Relaxed point defects in Y5Ag2 (C2/c)

Each is one defect in a periodic cell, named by the atoms that it adds and removes. Nearby atoms may have rearranged, and its site needn't be the most stable one. Unless it was free, the lattice is the bulk crystal's, which may come from another functional.

One Y vacancy (Ag16Y39, net moment 0.7 μB), relaxed in r2SCAN:
55
Lattice="16.8144 0 -0.5089 16.4128 -6.8684 6.4779 -16.4128 -6.8684 -6.4779" pbc="T T T"
Y -3.355 -6.538 -5.454
Ag 0.392 -6.717 -5.2
Y 3.863 -6.542 -5.074
Ag 6.763 -4.952 -4.063
Y 1.665 -9.419 -3.943
Ag -1.607 -8.424 -3.746
Y -6.606 -6.075 -3.629
Y 6.928 -7.746 -3.399
Ag 1.998 -5.191 -3.362
Y -1.253 -4.296 -3.402
Ag -6.353 -8.872 -2.914
Y 4.761 -3.835 -2.255
Y 4.656 -10.7 -2.188
Y 8.476 -10.64 -1.994
Y -3.635 -7.244 -1.975
Y 8.524 -3.774 -2.012
Y 0.166 -7.002 -1.874
Y 12.295 -3.82 -1.819
Y 12.268 -10.713 -1.745
Y 3.788 -7.201 -1.553
Ag 14.984 -5.34 -0.935
Ag 15.109 -12.167 -0.606
Ag 6.519 -8.848 -0.571
Y 10.037 -7.728 -0.622
Ag 6.58 -1.996 -0.574
Y 10.051 -0.859 -0.63
Y 1.616 -3.955 -0.537
Y 15.196 -9.256 -0.191
Y 1.456 -11.185 -0.096
Ag 10.288 -4.928 0.04
Y 15.225 -2.553 -0.034
Y 6.74 -12.931 0.123
Ag 10.243 -11.798 0.056
Y 6.798 -6.053 0.114
Ag 1.772 -8.325 0.22
Y 13.029 -6.488 1.037
Y 16.762 -6.304 1.201
Y 4.546 -9.943 1.301
Y 4.608 -3.099 1.287
Y 20.412 -6.436 1.416
Y 8.295 -10.001 1.488
Y 8.327 -3.15 1.494
Y 12.074 -9.953 1.689
Y 12.076 -3.085 1.719
Ag 23.136 -4.908 2.439
Y 18.253 -9.232 2.574
Ag 14.96 -8.265 2.728
Y 9.85 -6.04 2.879
Y 23.394 -7.709 3.091
Ag 18.427 -5.388 3.442
Ag 10.076 -8.841 3.532
Y 15.018 -4.343 3.51
Y 12.866 -7.268 4.504
Y 20.222 -7.358 4.964
Y 16.667 -7.211 5.022
